Relaxed structures: amorphous Ti50Zr32Hf18 oxide

A learned potential made each cell by melting and quenching, and DFT then relaxed it at 0 K.

A cell of the glass, with its volume free (Hf6O68Ti17Zr11), relaxed in r2SCAN+rVV10:
102
Lattice="10.6017 0 0 0 10.6017 0 0 0 10.6017" pbc="T T T"
Ti 1.777 10.318 0.048
Hf 4.387 8.735 0.253
O 8.376 10.454 0.295
Ti 9.739 1.077 0.514
O 2.604 1.456 0.513
O 6.003 5.566 0.516
O 5.72 10.297 0.467
O 0.246 2.934 0.621
O 4.102 3.69 0.575
Ti 7.851 5.562 0.577
O 3.39 6.86 0.644
O 8.018 7.362 0.621
Zr 1.253 6.671 0.764
O 6.563 2.057 1.019
O 9.941 5.353 0.998
Ti 2.083 3.156 1.136
Hf 4.582 1.595 1.2
Ti 4.424 5.418 1.307
O 0.468 10.583 1.402
Zr 7.506 9.068 1.483
O 2.758 9.383 1.463
O 2.148 5.03 1.894
O 9.18 1.961 2.079
O 7.754 4.222 2.097
O 5.58 8.399 2.13
O 0.513 7.677 2.267
Zr 9.841 3.948 2.484
Ti 7.355 2.077 2.605
O 3.434 2.751 2.635
O 7.48 0.252 2.921
O 4.768 0.416 2.952
O 1 2.889 3.015
O 4.878 5.37 3.032
O 8.833 8.774 2.956
Zr 1.444 9.478 3.097
O 2.267 0.633 3.726
O 6.068 2.741 3.707
O 7.964 6.304 3.727
Ti 5.073 9.311 3.653
O 0.182 5.345 3.823
Hf 2.262 4.52 3.904
Zr 6.651 4.875 3.988
Hf 9.784 7.251 4.007
O 10.347 0.172 4.051
O 3.38 8.801 4.144
Zr 4.084 1.757 4.448
O 8.876 3.652 4.359
Ti 8.557 10.156 4.361
Ti 0.905 1.579 4.556
O 0.938 8.274 4.685
O 6.451 9.469 4.793
O 3.833 3.719 5
O 2.636 5.95 5.223
O 1.079 3.543 5.333
O 8.984 8.637 5.436
Ti 9.968 4.474 5.639
O 8.017 0.756 5.717
O 5.214 6.434 5.681
O 2.462 1.534 5.874
O 6.281 4.214 5.927
O 9.523 6.234 5.899
Zr 2.612 7.911 5.946
O 4.986 0.756 5.952
O 0 1.583 6.246
Ti 4.289 5.02 6.283
Ti 6.592 10.379 6.634
O 4.301 8.838 6.768
O 8.771 3.749 6.947
Ti 8.54 7.564 6.966
O 6.97 8.588 7.079
Ti 1.473 2.696 7.161
O 1.851 9.612 7.192
O 1.077 7.269 7.289
O 2.81 4.158 7.4
Zr 3.616 0.092 7.549
Zr 9.015 1.735 7.539
O 0.415 4.576 7.464
Ti 7.038 4.261 7.602
O 7.326 6.23 7.575
O 3.475 6.537 7.586
Hf 5.48 7.324 7.64
Ti 1.719 5.77 8.029
O 7.99 0.108 8.095
O 6.958 2.506 8.137
O 5.174 4.678 8.147
O 5.59 10.571 8.217
O 2.797 1.85 8.285
O 9.501 8.307 8.279
O 0.207 2.425 8.492
Ti 0.597 8.92 8.456
Hf 3.844 3.392 9.112
O 0.405 10.592 9.401
O 0.614 5.999 9.525
O 5.418 7.787 9.525
Zr 6.827 0.949 9.626
Zr 10.271 4.103 9.578
O 8.301 4.754 9.592
O 3.347 9.941 9.557
O 4.938 1.852 9.765
O 8.835 2.034 9.761
O 2.053 4.04 9.922
O 1.314 8.369 10.075

A cell of the glass, with its volume free (Hf6O68Ti17Zr11), relaxed in r2SCAN+rVV10:
102
Lattice="10.7477 0 0 0 10.7477 0 0 0 10.7477" pbc="T T T"
O 8.13 1.826 0.127
Hf 7.535 6.445 0.21
O 9.666 6.593 0.183
Ti 0.707 3.161 0.343
O 9.731 10.403 0.29
O 0.276 8.43 0.595
Zr 3.817 10.466 0.573
Ti 8.333 3.648 0.749
O 7.939 8.478 0.663
Zr 4.426 7.107 0.774
O 2.03 2.032 1.044
Ti 6.551 1.167 1.062
O 2.382 7.423 1.088
Ti 0.713 6.592 1.168
O 1.332 4.737 1.303
O 5 9.011 1.568
O 4.687 1.298 1.651
Zr 3.632 3.126 1.699
Hf 0.586 10.289 1.714
O 10.122 3.243 1.826
O 6.847 2.926 1.935
O 8.166 5.238 1.853
O 3.982 5.278 1.882
O 6.284 6.861 1.859
O 7.189 10.654 2.116
Ti 6.771 8.85 2.243
O 2.586 10.073 2.318
O 0.022 6.134 2.848
Ti 0.366 4.278 2.967
O 0.395 0.916 3.127
O 8.459 7.696 3.087
O 1.972 3.339 3.277
O 0.443 8.904 3.258
Ti 7.49 6.131 3.407
O 4.569 3.455 3.553
Ti 4.083 5.464 3.724
Ti 6.485 3.252 3.793
O 3.029 7.089 3.891
O 6.285 8.625 3.973
Hf 2.384 8.962 4.014
O 8.054 4.321 4.128
O 5.791 5.697 4.08
O 6.93 1.726 4.462
Zr 9.972 7.643 4.486
Hf 1.189 1.892 4.586
O 10.651 3.443 4.703
O 3.758 9.962 5.157
O 3.147 4.878 5.335
O 8.205 6.441 5.308
O 3.124 1.989 5.427
O 0.066 5.958 5.372
Ti 9.237 4.491 5.63
O 1.273 0.154 5.74
O 1.285 8.246 5.685
Zr 5.521 9.004 5.724
O 5.864 3.592 5.813
O 9.419 8.934 5.88
Ti 4.088 3.406 6.123
Zr 1.954 6.366 6.165
O 4.434 7.404 6.239
O 8.693 2.946 6.357
O 6.537 10.733 6.441
Zr 6.955 1.974 6.529
Zr 3.261 0.338 6.886
Hf 0.155 9.601 6.972
Ti 7.598 6.635 7.276
O 8.994 5.259 7.356
O 4.775 1.9 7.469
O 6.675 8.339 7.456
O 1.012 5.269 7.662
O 6.133 5.857 7.699
O 4.613 9.688 7.747
O 2.078 1.84 7.845
O 3.62 4.192 7.785
O 2.621 7.156 8.012
O 1.951 9.922 8.121
O 10.41 0.415 8.153
Zr 4.742 7.399 8.299
O 7.599 1.278 8.411
Hf 6.531 10.261 8.474
O 10.707 8.291 8.65
Ti 2.451 5.226 8.958
Zr 10.089 5.711 9.012
O 8.388 7.014 9.013
Ti 1.387 0.785 9.145
Ti 3.769 2.639 9.065
O 8.39 9.781 9.112
Ti 9.116 0.773 9.566
O 3.404 0.905 9.605
Zr 1.801 8.317 9.727
O 2.085 3.622 9.77
O 3.856 6.015 9.821
O 1.165 6.256 9.987
O 3.794 8.693 10.035
O 0.051 1.68 10.122
O 9.97 4.067 10.146
O 5.922 7.296 10.067
O 7.426 4.543 10.272
Ti 9.375 8.616 10.311
O 5.859 0.12 10.358
O 4.557 3.185 10.539
O 1.734 10.274 10.671

A cell of the glass, with its volume free (Hf6O68Ti17Zr11), relaxed in r2SCAN+rVV10:
102
Lattice="10.6056 0 0 0 10.6056 0 0 0 10.6056" pbc="T T T"
Ti 5.594 6.204 0.123
O 5.066 8.135 0.087
Ti 2.043 8.63 0.131
Ti 5.125 0.621 0.241
O 4.488 2.288 0.207
O 4.412 4.779 0.226
O 9.334 10.591 0.228
O 10.47 3.67 0.426
Ti 8.615 4.389 0.421
Ti 9.491 7.628 0.616
O 7.838 8.443 0.671
O 1.52 10.211 1
Zr 8.108 1.458 1.261
O 2.207 2.566 1.26
O 9.263 5.994 1.425
O 4.188 10.252 1.57
O 2.787 7.767 1.746
O 6.172 1.107 1.84
Hf 3.718 3.704 1.834
Ti 4.582 8.356 1.813
O 8.133 3.434 1.868
Ti 10.596 10.405 1.853
O 10.155 1.645 2.018
O 5.544 6.635 1.967
O 10.201 8.584 1.992
Ti 0.712 3.103 2.087
O 2.084 4.891 2.18
O 8.407 10.524 2.741
O 5.923 8.969 2.941
Ti 4.891 0.625 3.187
O 4.309 2.333 3.235
O 10.391 4.281 3.318
O 4.293 4.991 3.508
Hf 9.236 5.94 3.462
Zr 2.331 6.34 3.499
O 8.518 7.857 3.805
Ti 7.421 9.565 3.845
O 0.555 10.37 3.767
O 1.464 2.457 3.895
O 7.359 5.123 3.862
O 0.396 6.893 3.902
Zr 5.893 6.616 4.024
O 3.993 7.518 4.136
O 3.566 10.348 4.316
O 6.142 0.421 4.542
Zr 10.352 8.722 4.717
Hf 1.841 0.809 5.053
O 2.158 4.965 5.111
O 8.883 2.561 5.201
Zr 0.389 3.731 5.235
Ti 7.604 3.829 5.273
Zr 4.067 3.96 5.278
O 6.466 8.082 5.274
O 1.852 8.392 5.258
O 9.354 5.208 5.435
O 8.442 9.986 5.428
O 5.987 2.97 5.513
Ti 3.534 8.784 5.531
O 3.516 2.081 5.722
O 5.591 5.489 5.774
O 0.597 1.916 6.23
Hf 5.258 1.05 6.393
O 0.258 10.067 6.364
O 9.456 7.845 6.497
Zr 9.358 0.957 6.585
O 2.852 10.481 6.755
Zr 7.46 8.636 6.901
O 5.31 9.688 6.918
O 3.794 7.667 7.036
O 7.805 4.229 7.136
O 0.396 4.427 7.212
O 7.157 1.372 7.269
O 3.832 4.605 7.326
Hf 9.469 5.886 7.39
O 7.453 6.61 7.442
Ti 6.057 5.366 7.572
O 0.769 6.922 7.722
Hf 2.6 6.224 8.036
O 8.862 10.049 8.044
Zr 0.045 8.827 8.116
O 4.442 1.622 8.19
O 9.462 2.276 8.184
Ti 2.779 0.501 8.44
Ti 7.595 2.758 8.381
O 5.917 3.773 8.6
Ti 4.728 8.51 8.622
O 5.137 6.449 8.795
O 6.578 8.738 8.771
O 2.046 2.149 8.882
Zr 3.86 3.4 9.121
Zr 0.421 3.523 9.055
O 1.48 9.884 9.051
O 9.433 4.954 9.195
O 2.171 4.707 9.315
O 9.167 7.977 9.276
O 3 7.67 9.372
O 4.058 10.113 9.495
Ti 8.018 9.57 9.862
O 6.822 0.406 10.162
O 7.924 2.756 10.173
O 0.657 7.659 10.406
O 7.177 5.514 10.507

A cell of the glass, with its volume free (Hf6O68Ti17Zr11), relaxed in r2SCAN+rVV10:
102
Lattice="10.6746 0 0 0 10.6746 0 0 0 10.6746" pbc="T T T"
O 7.395 3.111 0.133
O 2.157 7.971 0.143
O 1.687 4.916 0.217
O 9.589 4.622 0.45
O 2.553 2.157 0.622
Zr 6.008 6.878 0.665
Ti 0.708 1.582 0.84
Zr 3.745 4.042 0.759
Ti 0.708 8.727 0.976
O 10.351 7.05 1.142
O 7.726 10.265 1.065
O 5.658 4.931 1.203
Hf 6.878 1.377 1.256
Ti 3.613 9.125 1.261
O 1.757 10.348 1.336
O 7.891 6.256 1.45
O 4.987 2.354 1.589
O 4.192 7.313 1.601
Zr 7.685 4.355 1.84
Zr 0.579 5.084 1.902
O 0.629 3.054 2.081
O 4.741 10.329 2.111
Zr 8.613 8.227 2.243
O 10.503 0.809 2.278
O 8.284 2.382 2.35
O 2.975 4.893 2.446
O 6.541 8.086 2.361
O 10.662 8.89 2.83
O 2.653 8.728 2.875
Ti 4.406 1.367 3.067
O 9.522 4.543 3.168
O 6.379 1.123 3.342
O 1.096 6.464 3.302
Zr 3.181 6.744 3.363
Hf 1.308 10.447 3.362
O 2.658 1.331 3.642
Zr 9.89 2.365 3.569
Zr 6.276 9.627 3.645
O 8.191 9.66 3.553
O 7.048 4.44 3.835
O 9.032 7.049 3.956
O 4.595 2.767 4.375
O 4.676 7.338 4.638
O 0.231 0.961 4.726
O 4.67 0.045 4.757
Zr 0.241 7.674 4.78
Zr 6.592 2.745 4.919
Zr 8.67 5.305 4.989
O 8.412 1.855 5.112
O 1.36 9.388 5.132
O 2.273 6.905 5.438
Ti 3.016 2.489 5.493
O 10.025 3.636 5.466
O 1.847 3.807 5.453
O 6.722 9.452 5.683
O 10.428 6.05 6.046
O 9.559 8.849 5.975
Ti 0.805 0.09 6.287
O 7.586 4.047 6.322
Ti 3.813 7.289 6.268
Ti 5.276 10.456 6.414
O 2.247 1.112 6.474
O 6.16 1.493 6.579
Ti 0.638 4.563 6.702
O 7.715 6.855 6.678
O 4.009 9.094 6.69
Ti 9.049 2.542 6.807
Ti 8.044 8.704 6.813
O 4.011 3.081 6.932
O 4.838 5.824 6.992
O 10.078 1.005 7.303
O 10.209 3.672 7.949
O 2.101 5.003 7.863
O 0.842 9.632 7.887
Ti 6.801 5.705 7.966
Ti 4.052 4.537 8.097
O 6.168 9.38 8.091
O 4.307 0.538 8.163
O 3.189 7.513 8.319
O 7.976 2.374 8.361
O 8.676 9.666 8.417
Hf 5.826 2.096 8.488
O 5.915 4.118 8.453
Hf 4.257 9.14 8.799
Ti 10.414 10.519 8.868
O 8.292 5.237 9.085
O 10.667 6.677 9.198
O 6.174 6.752 9.203
O 1.236 1.022 9.49
O 4.095 2.829 9.492
Hf 1.978 6.361 9.488
Ti 3.001 1.254 9.683
Ti 8.927 3.379 9.71
O 3.875 5.384 9.83
Hf 7.217 9.602 9.88
O 6.342 0.832 9.979
Ti 9.268 6.394 10.273
O 3.436 10.255 10.294
O 9.892 2.003 10.441
O 8.107 7.912 10.541
O 5.353 8.767 10.542
O 10.322 9.639 10.557

A cell of the glass, with its volume free (Hf6O66Ti17Zr10), relaxed in r2SCAN+rVV10:
99
Lattice="10.6673 0 0 0 10.6673 0 0 0 10.6673" pbc="T T T"
O 9.383 9.85 0.011
Ti 3.826 6.598 0.092
O 1.07 8.989 0.213
O 0.467 1.124 0.296
O 1.06 3.799 0.319
O 8.557 4.21 0.439
O 3.794 1.36 0.525
Zr 7.941 8.566 0.596
Ti 3.04 3.143 0.718
Hf 6.751 3.077 0.942
O 5.48 6.666 0.854
Zr 10.126 2.736 1.156
O 0.271 6.587 1.216
Ti 5.06 0.125 1.258
O 8.271 1.741 1.268
Ti 9.257 5.681 1.346
O 2.874 7.359 1.401
O 4.736 3.536 1.55
Hf 0.118 10.293 1.53
O 6.652 9.739 1.67
O 8.024 6.935 1.947
O 6.015 1.457 2.07
O 3.901 9.978 2.365
O 2.485 2.945 2.484
O 9.053 9.62 2.524
O 6.926 4.389 2.567
O 9.959 4.466 2.595
Ti 1.463 7.28 2.574
Hf 6.154 6.31 2.7
O 10.417 1.492 2.81
Hf 7.682 0.521 2.994
O 0.953 9.165 2.983
Ti 3.985 3.401 3.342
O 1.776 5.606 3.319
O 4.486 5.398 3.378
O 10.347 7.054 3.743
O 5.644 7.988 3.818
Ti 4.096 8.967 3.833
O 8.07 2.358 3.883
O 2.814 7.729 4.021
O 4.539 1.974 4.254
Zr 9.946 8.929 4.333
Ti 7.48 4.133 4.433
O 7.246 6.046 4.513
Zr 0.071 5.236 4.601
O 6.547 0.175 4.691
O 9.287 0.282 4.747
Ti 9.82 2.19 4.669
Ti 3.233 5.95 4.66
O 0.745 3.18 5.05
O 3.267 4.117 5.029
O 9.145 4.085 5.188
O 3.914 9.782 5.409
O 8.272 8.721 5.47
O 6.28 3.754 5.664
O 1.632 6.007 5.777
Zr 6.628 7.575 5.797
Zr 4.911 0.906 5.871
O 0.655 9.011 5.9
O 4.497 6.638 6.028
O 2.515 1.116 6.063
Zr 7.977 0.087 6.442
O 9.945 6.294 6.388
Hf 2.345 3.051 6.466
O 9.309 1.919 6.56
Ti 0.817 7.398 6.82
Hf 2.275 10.005 6.954
O 6.21 9.296 7.056
O 6.534 1.376 7.161
O 4.306 2.53 7.27
O 7.244 6.708 7.396
O 2.502 7.955 7.361
Zr 6.224 3.589 7.678
O 2.699 4.831 7.714
Ti 3.844 6.275 7.731
O 0.902 3.031 7.847
O 4.016 10.506 7.94
Ti 9.713 3.12 7.977
O 8.148 4.225 7.991
O 8.958 10.278 8.081
O 5.197 5.191 8.227
Zr 8.962 6.223 8.231
O 10.512 7.733 8.384
O 1.029 10.626 8.35
O 10.454 4.872 8.843
Ti 5.483 9.094 8.751
O 4.37 7.603 9.126
Zr 4.333 1.485 9.179
Ti 10.163 0.259 9.255
Ti 1.589 4.418 9.281
O 9.454 2.044 9.357
O 2.789 2.75 9.47
O 1.891 6.442 9.59
O 6.931 8.488 9.605
O 5.973 2.728 9.697
O 5.344 10.463 10.062
Ti 0.505 7.468 10.174
O 9.124 6.899 10.287
O 3.389 4.86 10.584

A cell of the glass, with its volume free (Hf6O66Ti16Zr11), relaxed in r2SCAN+rVV10:
99
Lattice="10.52 0 0 0 10.52 0 0 0 10.52" pbc="T T T"
O 7.236 8.101 0.056
O 5.907 10.236 0.054
O 5.543 3.84 0.194
O 10.447 4.018 0.24
O 5.392 6.337 0.192
O 3.844 1.644 0.422
Zr 3.557 5.264 0.495
Zr 5.026 8.438 0.609
Ti 0.995 2.488 0.711
O 3.288 7.247 1.048
O 8.829 9.791 1.035
O 1.851 0.858 1.303
Ti 9.444 5.223 1.255
O 10.003 1.622 1.441
O 2.236 3.778 1.381
O 5.936 1.826 1.714
Zr 6.556 5.147 1.671
O 0.986 8.162 1.732
Zr 0.241 10.167 1.664
Hf 7.977 1.737 1.936
O 8.157 3.831 1.906
O 8.198 6.585 2.038
Ti 4.207 1.136 2.209
Ti 7.694 8.697 2.21
O 3.946 9.82 2.157
O 4.589 4.968 2.35
O 5.912 8.233 2.432
O 10.426 5.5 2.757
O 7.391 10.434 2.959
O 3.234 2.202 3.42
Zr 1.998 3.928 3.412
O 2.472 5.918 3.42
Ti 1.359 7.308 3.406
O 6.782 5.493 3.706
O 0.105 10.075 3.68
O 0.356 2.961 3.786
O 8.428 8.284 3.847
O 5.116 0.7 3.896
O 8.252 1.961 4.015
Hf 8.736 6.22 4.069
Zr 4.423 9.188 4.114
Hf 4.868 5.349 4.345
O 2.436 8.405 4.399
O 5.592 3.383 4.593
O 10.5 7.309 4.647
Ti 7.056 0.479 4.811
O 4.858 7.307 4.828
Ti 4.423 2.213 5.048
O 3.255 4.157 5.039
Ti 9.818 9.199 4.981
Ti 9.593 2.687 5.073
O 9.252 4.534 5.276
O 6.152 9.342 5.422
O 8.554 10.341 5.635
O 7.79 6.566 5.87
O 3.619 10.066 5.852
O 5.853 1.308 6.057
O 0.39 1.972 6.281
O 8.235 2.598 6.542
O 5.226 5.417 6.491
O 2.454 6.423 6.542
O 0.437 9.209 6.494
Zr 6.065 7.474 6.608
Hf 2.457 8.396 6.62
O 3.334 2.45 6.758
Hf 3.307 4.757 7.038
Zr 8.113 4.78 7.025
Zr 5.201 10.33 7.319
Ti 1.684 2.067 7.477
O 4.317 8.31 7.493
O 1.546 4.026 7.801
O 9.411 6.087 7.966
O 6.702 9.005 7.97
O 1.834 0.222 8.059
Ti 8.368 2.088 8.299
O 6.905 6.322 8.256
O 6.747 0.957 8.39
O 6.753 3.603 8.361
Ti 0.193 9.556 8.362
O 9.377 3.643 8.452
O 1.456 8.079 8.506
O 9.418 0.568 8.55
O 4.209 0.856 8.777
O 9.207 8.58 8.892
O 4.082 4.875 8.953
Zr 0.278 5.08 8.998
Ti 5.957 4.977 9.221
O 1.491 2.106 9.546
Ti 8.339 6.957 9.491
Zr 7.746 9.972 9.557
Ti 2.674 0.445 9.875
O 1.892 5.996 10.015
Hf 5.69 1.805 10.075
O 3.302 9.191 10.102
O 0.864 9.719 10.207
O 7.792 1.696 10.38
O 7.736 5.335 10.365
O 9.93 6.534 10.45
Ti 1.866 7.915 10.441
